Relaxed structures from a DFT study of one H2O molecule in amorphous TiO2

They can include metastable forms, forms that only their symmetry keeps from distorting, and reference structures, such as a clean host or a free molecule. Many lattices were held, and may come from another functional. Learned potentials proposed many of the starting structures, and made any amorphous part.

A cell of the film with one added H2O (2 H, 73 O and 36 Ti atoms), relaxed in r2SCAN+rVV10:
111
Lattice="10.4854 0.1051 0.0141 0.1136 10.9797 0.2415 0.0164 0.2388 10.7109" pbc="T T T"
Ti 2.891 2.524 0.119
O 7.134 3.529 0.105
Ti 5.394 0.331 0.163
O 5.87 7.705 0.293
H 2.301 7.375 0.386
O 4.675 3.233 0.626
O 0.613 7.05 0.643
Ti 2.412 10.615 0.812
O 2.377 4.181 0.9
O 3.632 0.948 0.983
O 9.591 1.517 1.048
Ti 4.05 5.073 0.98
Ti 7.318 8.902 0.979
Ti 9.83 10.675 1.158
O 6.457 1.237 1.315
Ti 4.549 8.144 1.651
O 5.657 9.797 1.768
Ti 6.55 3.207 1.869
Ti 9.86 3.25 1.879
O 10.339 5.193 1.896
O 8.183 10.354 1.95
O 8.152 7.606 2.104
O 2.939 9.141 2.053
O 3.782 6.449 2.206
O 5.542 4.757 2.31
O 1.189 10.957 2.332
Ti 10.096 7.006 2.449
O 10.361 9.004 2.416
O 8.215 3.526 2.536
O 0.669 2.58 2.972
O 5.663 7.521 3.037
Ti 6.802 0.267 3.059
O 6.154 2.193 3.401
Ti 1.384 9.153 3.402
O 1.229 7.13 3.493
Ti 1.857 1.339 3.612
O 3.457 2.099 3.724
O 3.066 4.775 3.831
Ti 4.821 5.78 3.786
O 9.083 6.397 3.912
Ti 7.384 7.55 3.923
O 8.211 0.696 4.119
O 7.108 9.398 4.153
O 5.335 0.178 4.436
O 2.386 10.519 4.455
Ti 2.073 5.855 4.705
Ti 4.945 2.204 4.794
O 6.472 6.086 4.794
O 3.686 6.971 4.814
O 0.406 4.901 5.025
O 5.131 4.107 5.149
O 0.517 9.154 5.131
O 1.351 1.501 5.399
O 8.342 7.783 5.655
O 9.372 2.636 5.824
Ti 9.4 6.107 5.768
Ti 6.202 9.909 5.817
Ti 8.466 1.1 5.912
O 6.696 1.874 5.902
O 5.364 8.419 5.976
Ti 0.45 3.366 6.241
Ti 1.553 10.626 6.176
Ti 6.154 4.997 6.425
Ti 9.564 9.028 6.419
O 2.284 3.622 6.451
O 4.293 1.92 6.63
Ti 3.849 7.559 6.646
O 10.209 10.966 6.608
O 8.036 5.234 6.732
O 2.391 6.276 6.692
O 10.401 7.31 6.725
O 7.905 10.071 6.66
O 2.855 9.146 6.774
O 5.224 6.227 7.326
O 10.342 4.92 7.386
O 2.382 0.311 7.557
Ti 5.969 1.673 7.607
Ti 2.643 2.275 7.569
O 5.385 10.679 7.622
O 6.064 3.617 7.81
O 7.702 0.939 7.906
O 0.707 2.349 8.008
Ti 1.12 6.251 8.023
O 9.636 9.163 8.324
Ti 3.836 10.009 8.313
O 4.297 8.149 8.548
Ti 8.747 4.985 8.584
O 7.088 8.442 8.653
O 1.436 7.92 8.796
O 8.823 3.23 8.852
Ti 8.102 10.201 8.87
O 3.323 3.032 9.091
O 7.105 5.658 9.131
Ti 5.968 7.212 9.124
O 1.878 5.376 9.384
O 5.577 1.829 9.498
O 9.9 6.246 9.465
Ti 10.15 2.171 9.606
O 9.39 0.492 9.697
Ti 5.804 3.942 9.704
H 3.389 7.734 9.87
Ti 0.144 8.479 9.901
O 4.84 5.587 10.068
O 3.807 10.383 10.159
O 6.803 10.456 10.244
O 1.521 1.54 10.475
O 10.406 3.83 10.721
O 8.903 9.175 10.671
O 0.962 9.911 10.718
Ti 0.685 5.412 10.793
O 3.269 7.533 10.838

A cell of the film with one added H2O (2 H, 73 O and 36 Ti atoms), relaxed in r2SCAN+rVV10:
111
Lattice="10.4854 0.1051 0.0141 0.1136 10.9797 0.2415 0.0164 0.2388 10.7109" pbc="T T T"
Ti 5.507 0.359 0.134
O 10.278 3.499 0.225
O 5.943 7.713 0.219
O 4.76 3.207 0.526
O 0.165 7.06 0.639
Ti 2.514 10.625 0.787
O 3.733 0.95 0.924
O 2.414 4.032 0.868
Ti 7.392 8.89 0.929
Ti 4.003 5.01 0.966
O 3.536 6.797 1.012
O 6.579 1.272 1.248
Ti 9.933 10.892 1.458
Ti 4.642 8.209 1.573
H 2.23 7.288 1.692
O 5.738 9.835 1.725
O 9.487 1.512 1.831
Ti 6.571 3.269 1.795
O 8.236 10.287 1.927
O 0.071 5.104 2.038
Ti 9.892 3.318 2.098
O 8.171 7.614 2.116
O 3.087 9.303 2.053
O 5.407 4.798 2.292
O 8.165 3.764 2.475
O 1.312 11.016 2.475
Ti 10.128 6.938 2.644
O 1.772 7.268 2.587
O 10.421 9.034 2.679
O 5.405 7.361 2.95
Ti 6.837 0.23 2.978
O 0.86 2.644 3.04
H 2.24 6.482 3.005
O 6.277 2.204 3.337
Ti 1.523 9.275 3.422
O 2.973 5.059 3.454
Ti 1.971 1.408 3.662
O 3.56 2.202 3.69
O 8.828 6.049 3.778
Ti 4.84 5.687 3.923
Ti 7.4 7.476 3.865
O 8.186 0.507 4.124
O 6.923 9.284 4.073
O 5.321 0.191 4.316
O 0.662 6.644 4.477
O 2.529 10.588 4.575
Ti 5.07 2.167 4.721
O 0.302 4.397 4.868
O 6.383 6.254 4.895
Ti 2.073 5.322 5.031
O 3.642 6.675 4.991
O 5.209 4.139 5.098
O 8.727 7.911 5.155
O 0.76 9.091 5.219
O 1.444 1.578 5.493
Ti 9.672 6.08 5.508
Ti 6.129 9.882 5.7
O 6.707 1.723 5.845
Ti 8.453 0.919 5.928
O 9.249 2.529 5.866
O 5.093 8.524 5.909
Ti 0.331 3.151 6.225
O 2.356 3.81 6.222
Ti 1.649 10.61 6.227
Ti 9.671 9.008 6.346
O 4.347 1.934 6.534
Ti 6.227 5.034 6.476
O 8.072 5.269 6.5
O 10.256 10.958 6.485
O 7.878 9.897 6.556
Ti 3.761 7.506 6.729
O 2.224 6.336 6.812
O 2.76 9.141 6.941
O 10.099 7.307 6.981
O 10.397 4.927 7.22
O 5.12 6.202 7.32
Ti 2.747 2.366 7.374
O 2.502 0.39 7.568
Ti 6.053 1.57 7.584
O 5.415 10.653 7.614
O 6.139 3.533 7.697
O 7.753 0.794 7.86
O 0.842 2.398 7.984
Ti 0.959 6.307 8.126
Ti 8.713 4.96 8.331
O 9.673 9.399 8.314
Ti 3.848 9.987 8.329
O 7.01 8.271 8.437
O 4.292 8.126 8.564
O 8.917 3.267 8.744
Ti 7.901 9.878 8.69
O 3.354 3.051 8.943
O 7.008 5.567 8.895
O 1.318 7.934 8.919
Ti 5.823 7.113 9.119
O 5.609 1.829 9.432
O 9.762 6.026 9.443
O 1.739 5.414 9.523
Ti 10.295 2.309 9.602
Ti 5.856 3.935 9.611
O 4.833 5.544 10.027
Ti 10.579 8.758 10.003
O 9.515 0.815 10.132
O 3.785 10.304 10.18
O 6.787 10.433 10.167
O 8.724 9.014 10.424
O 1.556 1.585 10.528
Ti 3.018 2.742 10.726
O 7.191 3.807 10.748
Ti 0.488 5.45 10.822
O 0.92 9.982 10.915

A cell of the film with one added H2O (2 H, 73 O and 36 Ti atoms), relaxed in r2SCAN+rVV10:
111
Lattice="10.4854 0.1051 0.0141 0.1136 10.9797 0.2415 0.0164 0.2388 10.7109" pbc="T T T"
Ti 5.442 0.438 0.139
O 7.244 3.513 0.128
O 10.455 3.439 0.153
Ti 0.571 5.132 0.174
O 5.918 7.773 0.297
O 0.891 9.743 0.256
O 10.424 7.226 0.404
O 4.777 3.165 0.489
O 3.704 0.945 0.949
O 2.421 3.948 0.866
Ti 4.04 4.953 0.915
Ti 7.319 9.015 0.888
Ti 2.456 10.587 0.921
O 6.654 1.216 1.187
O 3.646 6.752 1.154
Ti 9.934 10.987 1.332
O 9.397 1.597 1.629
O 9.846 5.175 1.737
H 2.202 6.724 1.662
Ti 4.603 8.229 1.693
Ti 6.589 3.181 1.825
O 5.742 9.887 1.791
O 1.425 6.16 1.968
O 8.335 10.266 1.981
O 1.134 0.208 2.126
Ti 9.748 3.332 2.129
O 8.017 7.626 2.067
O 5.524 4.78 2.18
Ti 9.833 7.045 2.222
O 3.018 9.208 2.152
H 1.879 5.537 2.602
O 0.187 8.52 2.729
O 8.065 3.59 2.764
Ti 6.828 0.189 2.977
O 5.369 7.401 3.111
O 6.059 2.006 3.22
O 0.581 2.785 3.308
O 3.179 5.046 3.467
Ti 1.785 1.39 3.645
O 3.387 2.121 3.652
Ti 4.958 5.619 3.782
Ti 1.652 8.902 3.759
O 9.172 6.506 3.897
Ti 7.425 7.529 3.945
O 8.183 0.625 4.097
O 6.999 9.332 4.109
O 2.254 7.364 4.34
O 2.367 10.571 4.598
Ti 4.944 2.122 4.685
O 6.635 6.02 4.689
O 5.394 11.106 4.658
O 5.346 3.943 4.925
O 0.52 5.056 4.906
Ti 2.363 5.515 5.093
O 0.561 9.116 5.351
O 1.45 1.587 5.527
O 4.234 6 5.516
O 8.317 7.815 5.614
O 9.336 2.698 5.709
O 6.688 1.839 5.818
Ti 9.427 6.154 5.76
O 5.088 8.424 5.8
Ti 6.086 9.861 5.765
Ti 8.455 1.097 5.868
Ti 0.426 3.385 5.984
O 2.381 3.842 6.142
Ti 6.057 5.066 6.346
Ti 1.574 10.644 6.294
Ti 9.533 9.086 6.423
O 4.298 1.919 6.517
O 10.186 11.08 6.537
O 7.954 5.29 6.637
O 7.832 10.078 6.553
O 2.308 6.422 6.876
O 10.203 7.335 6.923
Ti 3.901 7.495 6.857
O 2.829 9.181 6.94
O 10.314 4.921 7.173
Ti 2.656 2.359 7.348
Ti 5.994 1.675 7.524
O 5.378 6.309 7.517
O 2.422 0.41 7.627
O 5.401 10.661 7.614
O 6.079 3.669 7.706
O 0.78 2.531 7.835
O 7.692 0.916 7.865
Ti 1.014 6.325 8.192
O 9.597 9.421 8.278
Ti 8.696 4.912 8.411
Ti 3.818 10.01 8.374
O 7.024 8.382 8.472
O 4.327 8.153 8.607
Ti 7.834 10.047 8.697
O 8.851 3.211 8.765
O 1.279 8.02 8.847
O 3.286 3.069 8.887
O 7.147 5.639 9.204
Ti 5.96 7.15 9.209
O 5.594 1.879 9.41
O 9.922 5.879 9.391
Ti 10.34 2.331 9.503
O 1.901 5.635 9.619
Ti 5.929 3.949 9.665
Ti 10.546 8.863 9.927
O 9.548 0.809 9.994
O 4.85 5.531 10.024
O 3.741 10.3 10.228
O 6.672 10.47 10.16
O 1.589 1.528 10.379
O 8.702 9.239 10.419
Ti 2.993 2.678 10.665

A cell of the film with one added H2O (2 H, 73 O and 36 Ti atoms), relaxed in r2SCAN+rVV10:
111
Lattice="10.5859 0.2102 0.2485 0.2099 10.8415 0.0935 0.2492 0.0987 10.7873" pbc="T T T"
O 4.993 10.312 0.2
O 7.521 3.671 0.263
Ti 4.12 8.36 0.514
O 10.19 9.67 0.483
O 6.777 1.194 0.658
O 4.386 4.443 0.734
O 1.617 4.856 0.676
Ti 3.312 0.377 0.831
Ti 5.759 2.706 0.78
O 0.237 6.892 0.787
O 9.508 4.659 0.953
Ti 6.674 10.248 0.965
O 3.284 6.812 1.117
O 1.372 0.136 1.292
O 7.295 6.289 1.328
O 4.228 1.809 1.374
O 9.651 1.861 1.443
O 5.915 8.24 1.408
Ti 1.634 6.222 1.97
Ti 10.26 8.689 2.049
Ti 7.969 4.627 2.085
O 6.191 3.798 2.267
O 3.698 9.805 2.263
Ti 0.227 1.109 2.453
O 1.477 8.171 2.527
O 1.532 2.408 2.582
Ti 4.543 4.87 2.589
O 8.666 8.155 2.713
O 6.886 10.273 2.766
Ti 6.982 7.448 2.937
O 2.667 4.964 3.059
O 10.316 10.252 3.108
O 8.61 3.479 3.306
O 0.205 6.124 3.313
O 5.123 6.378 3.404
Ti 2.449 9.41 3.52
O 7.665 5.849 3.748
Ti 2.427 3.206 3.894
O 4.389 3.508 3.902
O 1.446 0.087 4.205
O 6.755 1.408 4.39
O 9.759 1.469 4.358
O 6.279 8.37 4.444
Ti 6.797 10.208 4.56
O 3.453 8.463 4.654
O 3.237 1.759 4.934
Ti 8.261 2.543 4.852
Ti 10.184 10.484 5
Ti 5.181 2.216 5.075
O 8.521 9.942 5.131
O 1.154 3.031 5.179
O 6.662 3.687 5.229
Ti 10.533 7.021 5.161
Ti 4.669 7.168 5.156
O 0.577 8.575 5.165
O 5.183 10.863 5.413
Ti 7.554 5.226 5.575
O 3.606 5.859 5.794
O 9.137 4.08 5.851
O 0.944 5.716 5.925
Ti 1.707 1.228 5.986
O 8.911 6.739 6.025
O 6.119 6.301 6.147
O 8.261 1.635 6.628
O 2.746 10.223 6.726
O 10.848 11.066 6.75
O 5.093 2.557 6.871
Ti 10.773 4.303 6.858
Ti 4.63 9.961 6.936
O 4.848 8.131 7.043
O 6.806 9.822 7.031
Ti 1.246 9.063 7.062
O 0.319 2.274 7.306
O 2.164 7.621 7.3
Ti 2.61 5.816 7.352
H 7.335 10.544 7.422
O 2.712 1.749 7.477
O 1.863 4.135 7.543
H 7.101 8.992 7.507
O 7.429 5.135 7.661
O 10 8.327 7.834
Ti 9.361 1.326 7.932
Ti 5.832 6.586 8.044
Ti 8.963 6.789 7.978
O 4.738 0.235 8.26
O 10.005 5.309 8.349
Ti 4.407 1.988 8.413
O 7.346 7.709 8.401
O 4.214 5.686 8.49
O 0.888 9.558 8.843
O 8.895 10.631 8.781
Ti 1.593 2.448 8.89
O 8.699 2.788 9.053
Ti 7.244 4.027 9.188
O 1.824 6.022 9.292
O 5.824 2.896 9.529
O 3.249 3.376 9.501
Ti 9.622 9.178 9.565
O 10.804 1.437 9.803
O 0.55 3.667 9.816
O 6.602 5.71 9.79
O 5.319 7.792 9.89
O 2.705 1.048 9.951
O 9.264 7.145 9.954
Ti 3.324 5.02 10.268
Ti 1.487 10.523 10.339
Ti 10.868 5.85 10.471
Ti 7.108 7.406 10.605
O 2.918 9.365 10.602
O 7.948 9.195 10.674
Ti 9.645 3 10.777

A cell of the film with one added H2O (2 H, 73 O and 36 Ti atoms), relaxed in r2SCAN+rVV10:
111
Lattice="10.5859 0.2102 0.2485 0.2099 10.8415 0.0935 0.2492 0.0987 10.7873" pbc="T T T"
O 7.61 3.729 0.219
O 4.886 10.365 0.383
O 10.09 9.697 0.459
O 6.856 1.206 0.594
O 4.35 4.651 0.605
O 1.665 4.961 0.641
Ti 4.08 8.459 0.63
Ti 5.839 2.719 0.705
O 0.279 6.967 0.815
Ti 6.63 10.284 0.939
Ti 3.147 0.556 1.069
O 9.62 4.612 1.109
O 4.337 1.936 1.239
O 7.322 6.322 1.286
O 9.775 1.864 1.432
O 1.417 10.776 1.408
O 3.354 6.942 1.497
O 5.923 8.269 1.462
Ti 1.655 6.285 2.008
Ti 10.242 8.787 2.045
Ti 7.93 4.644 2.053
O 6.116 3.917 2.159
H 10.686 3.995 2.284
O 2.172 1.794 2.408
O 3.598 9.881 2.376
Ti 0.27 1.113 2.504
Ti 4.477 4.981 2.473
O 1.372 8.206 2.652
O 8.697 8.177 2.735
O 6.901 10.338 2.727
O 0.403 3.321 2.877
Ti 7.006 7.465 2.889
O 2.639 4.872 2.981
O 8.404 3.384 3.236
O 10.188 10.331 3.171
O 0.207 6.054 3.304
O 5.181 6.362 3.421
Ti 2.394 9.396 3.641
Ti 2.491 3.049 3.718
O 7.718 5.845 3.705
O 4.352 3.552 3.847
H 10.331 3.813 3.793
O 1.379 0.101 4.265
O 6.598 1.432 4.401
O 9.703 1.496 4.377
O 6.309 8.372 4.395
Ti 6.771 10.211 4.522
O 3.46 8.439 4.703
O 3.366 1.668 4.949
Ti 8.157 2.511 4.854
Ti 5.145 2.37 5.09
O 1.3 2.913 5.133
Ti 10.566 7.025 5.12
Ti 4.736 7.167 5.117
Ti 10.075 10.519 5.057
O 0.517 8.617 5.163
O 6.645 3.742 5.255
O 8.386 10.007 5.328
Ti 7.626 5.264 5.516
O 9.21 4.091 5.664
O 5.348 10.586 5.676
O 1.012 5.701 5.843
O 3.674 5.864 5.769
Ti 1.708 1.215 5.987
O 8.961 6.744 5.987
O 6.192 6.347 6.113
O 8.247 1.729 6.618
O 2.671 10.185 6.725
Ti 10.812 4.303 6.793
O 10.807 11.077 6.775
O 5.065 2.575 6.926
O 4.914 8.112 7.108
Ti 1.142 9.027 7.084
Ti 4.476 9.883 7.062
O 0.33 2.281 7.257
Ti 2.619 5.82 7.268
O 2.142 7.619 7.251
O 2.716 1.649 7.54
O 1.903 4.119 7.493
O 7.482 5.154 7.615
O 9.942 8.361 7.796
Ti 9.335 1.345 7.927
Ti 5.871 6.606 7.996
Ti 8.958 6.782 7.98
O 9.996 5.256 8.158
Ti 4.453 1.932 8.444
O 4.216 5.677 8.437
O 5.024 11.007 8.405
O 7.347 7.678 8.478
O 8.877 10.677 8.807
Ti 1.579 2.443 8.855
O 0.846 9.526 8.859
O 8.727 2.805 9.041
Ti 7.277 4.061 9.137
O 1.805 6.031 9.227
O 5.864 2.918 9.497
O 3.258 3.294 9.479
Ti 9.544 9.202 9.544
O 10.806 1.446 9.76
O 0.535 3.707 9.783
O 6.593 5.69 9.759
O 9.39 7.077 9.904
O 5.233 7.772 10.004
O 2.66 1.016 10.111
Ti 3.328 4.981 10.115
Ti 0.352 5.701 10.274
Ti 1.482 10.482 10.355
Ti 7.006 7.423 10.592
O 2.845 9.243 10.611
O 7.889 9.162 10.648
Ti 9.675 2.999 10.764

A cell of the film with one added H2O (2 H, 73 O and 36 Ti atoms), relaxed in r2SCAN+rVV10:
111
Lattice="10.5975 0.0879 -0.1229 0.0894 10.5452 -0.0913 -0.128 -0.0892 11.1248" pbc="T T T"
Ti 2.943 2.244 -0.024
O 5.229 6.217 -0.027
O 9.88 7.136 -0.034
Ti 10.54 8.757 0.014
O 8.787 9.54 0.028
Ti 6.65 4.965 0.212
O 10.49 4.576 0.406
O 7.172 1.045 0.637
O 3.552 4.036 0.676
O 4.401 1.638 0.944
O 1.37 2.323 0.896
O 3.978 8.569 0.91
Ti 10.363 1.399 0.979
O 6.593 8.268 1.224
O 0.747 10.268 1.169
O 6.872 3.496 1.325
Ti 2.63 7.016 1.527
Ti 7.752 9.876 1.491
O 1.07 8.002 1.583
Ti 5.894 1.853 1.868
Ti 0.584 4.047 2.139
O 1.903 5.409 2.104
O 7.128 5.785 2.067
O 9.069 0.444 2.271
O 9.894 2.726 2.29
Ti 4.459 9.459 2.441
O 5.891 0.041 2.503
O 4.149 6.184 2.496
O 2.964 0.124 2.826
Ti 3.492 4.431 2.829
Ti 1.428 9.563 2.824
O 5.004 3.383 2.875
O 8.212 8.831 3.033
Ti 6.944 7.321 3.149
O 2.935 8.258 3.096
O 2.118 3.127 3.211
Ti 6.756 4.254 3.237
O 7.284 2.248 3.438
O 10.478 5.055 3.438
Ti 8.965 1.665 3.643
O 5.346 8.278 3.664
O 0.784 0.643 3.886
Ti 2.38 1.563 4.144
O 0.392 8.737 4.142
O 6.015 5.944 4.282
Ti 4 6.938 4.295
O 8.115 4.507 4.445
O 3.575 4.935 4.639
O 8.127 7.113 4.626
Ti 9.157 8.642 4.79
O 4.062 1.314 4.867
O 8.906 0.298 5.029
O 9.938 2.694 5.017
O 2.227 6.833 4.957
Ti 9.977 4.514 5.052
O 5.893 3.77 5.22
H 4.922 3.978 5.185
O 3.134 9.344 5.439
O 6.228 10.23 5.495
H 6.053 2.902 5.707
Ti 1.498 8.428 5.788
O 1.755 1.946 5.892
Ti 7.139 5.505 5.936
O 10.343 7.609 5.956
Ti 4.475 10.511 5.959
O 4.311 6.759 6.226
Ti 0.059 1.084 6.322
O 0.889 4.955 6.37
O 8.371 9.038 6.443
Ti 7.546 0.326 6.543
O 9.005 5.404 6.471
Ti 2.79 5.548 6.459
O 0.723 9.991 6.54
O 6.424 1.862 6.906
O 6.65 7.106 6.887
O 3.343 3.835 6.955
O 9.069 1.425 7.262
Ti 10.438 6.343 7.298
O 1.825 7.301 7.366
O 6.7 4.531 7.458
O 4.86 9.255 7.529
O 3.561 0.894 7.577
Ti 2.498 2.397 7.647
Ti 4.872 7.439 7.901
Ti 7.7 8.176 8.012
O 0.725 1.924 8.076
Ti 6.271 3.026 8.365
O 9.09 7.184 8.43
O 7.512 10.122 8.395
O 3.619 5.944 8.505
Ti 9.629 2.338 8.814
O 9.69 4.08 8.805
O 0.676 5.952 9.117
Ti 4.2 10.343 9.107
O 6.271 7.612 9.231
O 5.34 1.385 9.27
O 7.655 2.329 9.294
Ti 2.062 7.294 9.3
O 3.748 8.324 9.42
O 2.826 3.231 9.476
O 0.928 8.605 9.826
Ti 6.855 0.623 9.94
O 5.446 4.004 9.907
O 2.762 0.561 10.104
Ti 3.751 4.8 10.199
Ti 9.741 5.461 10.176
O 9.743 1.387 10.404
O 7.892 5.288 10.384
O 5.592 9.841 10.35
O 2.551 6.328 10.864
Ti 5.34 7.991 10.898

A cell of the film with one added H2O (2 H, 73 O and 36 Ti atoms), relaxed in r2SCAN+rVV10:
111
Lattice="10.5975 0.0879 -0.1229 0.0894 10.5452 -0.0913 -0.128 -0.0892 11.1248" pbc="T T T"
O 5.22 6.21 -0.077
O 9.929 7.178 -0.082
Ti 2.939 2.253 0.003
Ti 10.628 8.82 -0.015
Ti 6.6 4.912 0.121
O 8.896 9.569 0.087
O 10.502 4.665 0.422
O 7.175 1.015 0.651
O 3.633 4.041 0.658
O 1.331 2.378 0.881
Ti 10.323 1.393 0.963
O 4.071 8.514 0.963
O 4.357 1.666 1.051
O 0.804 10.309 1.127
O 6.796 3.431 1.224
O 6.772 8.22 1.167
H 9.335 6.925 1.381
Ti 2.685 6.976 1.532
O 1.15 8.027 1.54
Ti 7.777 9.894 1.519
Ti 5.881 1.835 1.911
O 6.948 5.71 1.992
Ti 0.648 3.996 2.071
O 1.933 5.378 2.13
O 9.124 0.436 2.275
O 9.88 2.74 2.256
O 9.14 6.959 2.356
O 5.972 10.543 2.377
O 4.166 6.136 2.516
Ti 4.494 9.399 2.514
H 9.676 6.248 2.791
Ti 1.456 9.573 2.804
O 2.993 0.085 2.874
Ti 3.534 4.404 2.946
O 5.094 3.376 3.049
Ti 6.79 4.251 3.148
Ti 7.122 7.29 3.113
O 2.962 8.226 3.133
O 2.166 3.081 3.208
O 8.048 9.037 3.212
O 7.32 2.222 3.406
O 10.503 4.998 3.442
Ti 9.001 1.667 3.641
O 5.425 8.154 3.62
O 0.786 0.665 3.814
O 0.416 8.785 4.138
Ti 2.388 1.531 4.173
O 6.046 5.748 4.323
Ti 4.02 6.909 4.304
O 8.098 4.449 4.454
O 3.535 4.96 4.673
O 8.108 7.156 4.679
Ti 9.179 8.727 4.801
O 4.099 1.339 4.852
O 8.944 0.297 5.047
O 9.97 2.682 5.008
O 2.252 6.879 4.996
Ti 9.993 4.49 5.069
O 6.27 10.158 5.388
O 3.14 9.474 5.526
Ti 1.588 8.515 5.779
O 1.733 1.903 5.91
Ti 7.188 5.583 5.881
O 10.351 7.648 5.939
Ti 4.556 0.137 6.108
O 4.347 6.795 6.229
Ti 0.01 1.079 6.354
O 0.907 4.968 6.363
O 9.036 5.412 6.467
Ti 2.82 5.567 6.497
O 8.368 9.047 6.489
Ti 7.514 0.276 6.567
O 0.659 9.996 6.578
O 6.096 1.519 6.983
O 3.301 3.828 7.005
O 6.514 4.287 6.997
O 6.681 7.075 6.965
O 8.941 1.494 7.206
Ti 10.472 6.392 7.249
O 1.833 7.339 7.361
O 4.914 9.301 7.545
O 3.49 0.912 7.665
Ti 2.426 2.397 7.661
Ti 4.888 7.497 7.895
O 0.622 1.927 8.081
Ti 7.733 8.178 8.071
Ti 6.101 2.953 8.202
O 9.11 7.157 8.449
O 3.601 5.977 8.479
O 7.531 10.13 8.462
Ti 9.517 2.363 8.792
O 9.637 4.096 8.816
O 0.697 5.954 9.091
Ti 4.15 10.344 9.15
O 7.523 2.375 9.166
Ti 2.08 7.302 9.278
O 6.295 7.637 9.253
O 5.24 1.417 9.38
O 3.749 8.341 9.416
O 2.76 3.228 9.505
O 5.424 4.062 9.711
O 0.952 8.648 9.765
Ti 6.794 0.661 9.954
Ti 9.752 5.497 10.126
O 2.734 0.547 10.203
Ti 3.717 4.796 10.169
O 9.631 1.463 10.407
O 7.905 5.321 10.426
O 5.577 9.842 10.368
O 2.546 6.324 10.86
Ti 5.42 7.979 10.928

A cell of the film with one added H2O (2 H, 73 O and 36 Ti atoms), relaxed in r2SCAN+rVV10:
111
Lattice="10.5975 0.0879 -0.1229 0.0894 10.5452 -0.0913 -0.128 -0.0892 11.1248" pbc="T T T"
O 9.927 7.306 -0.151
Ti 2.938 2.223 0.037
O 5.268 6.195 -0.035
O 8.735 9.603 0.022
Ti 6.642 4.928 0.107
O 10.485 4.738 0.438
O 7.111 1.074 0.669
O 3.663 3.999 0.686
O 1.336 2.402 0.902
O 4.004 8.525 0.928
Ti 10.317 1.472 0.998
O 4.335 1.633 1.106
O 0.702 10.313 1.081
O 6.614 8.26 1.239
O 6.794 3.498 1.271
Ti 2.633 7.01 1.511
O 1.118 8.048 1.501
Ti 7.76 9.88 1.483
Ti 5.872 1.837 1.96
O 7.213 5.794 2.038
Ti 0.586 4.097 2.116
O 1.944 5.39 2.138
O 9.061 0.463 2.262
O 9.863 2.779 2.299
O 5.973 10.555 2.445
O 4.172 6.147 2.511
Ti 4.464 9.418 2.464
O 2.943 0.071 2.829
Ti 1.406 9.55 2.756
Ti 3.535 4.407 2.926
O 8.265 8.794 3.019
O 5.108 3.412 3.057
Ti 6.825 4.287 3.141
Ti 6.987 7.324 3.123
O 2.935 8.232 3.116
O 2.143 3.108 3.241
O 7.308 2.237 3.426
O 10.458 5.074 3.449
Ti 8.985 1.658 3.65
O 5.369 8.197 3.66
O 0.746 0.675 3.753
Ti 2.344 1.527 4.146
O 0.425 8.79 4.155
O 6.051 5.76 4.297
Ti 3.971 6.916 4.289
O 8.081 4.407 4.489
O 8.104 7.128 4.647
O 3.534 4.97 4.673
O 4.072 1.3 4.81
Ti 9.195 8.653 4.81
O 8.922 0.261 5.034
O 9.969 2.667 5.021
O 2.224 6.875 4.992
Ti 9.993 4.49 5.05
O 6.274 10.145 5.363
O 3.115 9.468 5.542
Ti 1.59 8.508 5.782
O 1.723 1.857 5.911
Ti 7.205 5.561 5.862
O 10.344 7.627 5.95
Ti 4.562 0.146 6.091
O 4.34 6.803 6.211
Ti -0.009 1.079 6.372
O 0.919 4.941 6.356
O 9.045 5.4 6.446
Ti 7.508 0.26 6.541
Ti 2.844 5.545 6.479
O 8.363 9.031 6.499
O 0.631 9.979 6.667
O 6.074 1.499 6.962
O 3.3 3.797 6.998
O 6.503 4.28 6.988
O 6.693 7.057 6.963
O 8.945 1.47 7.224
Ti 10.505 6.34 7.256
O 1.839 7.31 7.359
O 4.926 9.294 7.522
O 3.483 0.892 7.659
Ti 2.421 2.378 7.662
Ti 4.927 7.489 7.871
O 0.609 1.941 8.09
Ti 7.751 8.126 8.077
Ti 6.087 2.944 8.183
O 9.1 7.056 8.425
H 0.028 9.685 8.402
O 3.665 5.929 8.464
O 7.535 10.142 8.468
Ti 9.502 2.433 8.81
O 9.641 4.148 8.807
H 9.134 10.101 8.825
O 7.51 2.372 9.131
O 0.718 5.941 9.097
O 10.038 9.775 9.068
Ti 4.155 10.326 9.143
Ti 2.179 7.176 9.273
O 6.343 7.639 9.268
O 5.225 1.412 9.375
O 3.866 8.274 9.411
O 2.788 3.199 9.52
O 5.47 4.043 9.737
Ti 6.767 0.672 9.987
O 1.361 8.562 9.981
O 2.746 0.527 10.202
Ti 3.746 4.734 10.198
Ti 9.745 5.594 10.154
O 7.913 5.355 10.378
O 5.577 9.851 10.376
O 9.558 1.659 10.493
O 2.606 6.221 10.875
Ti 5.372 7.969 10.898
Ti 10.473 8.845 10.919
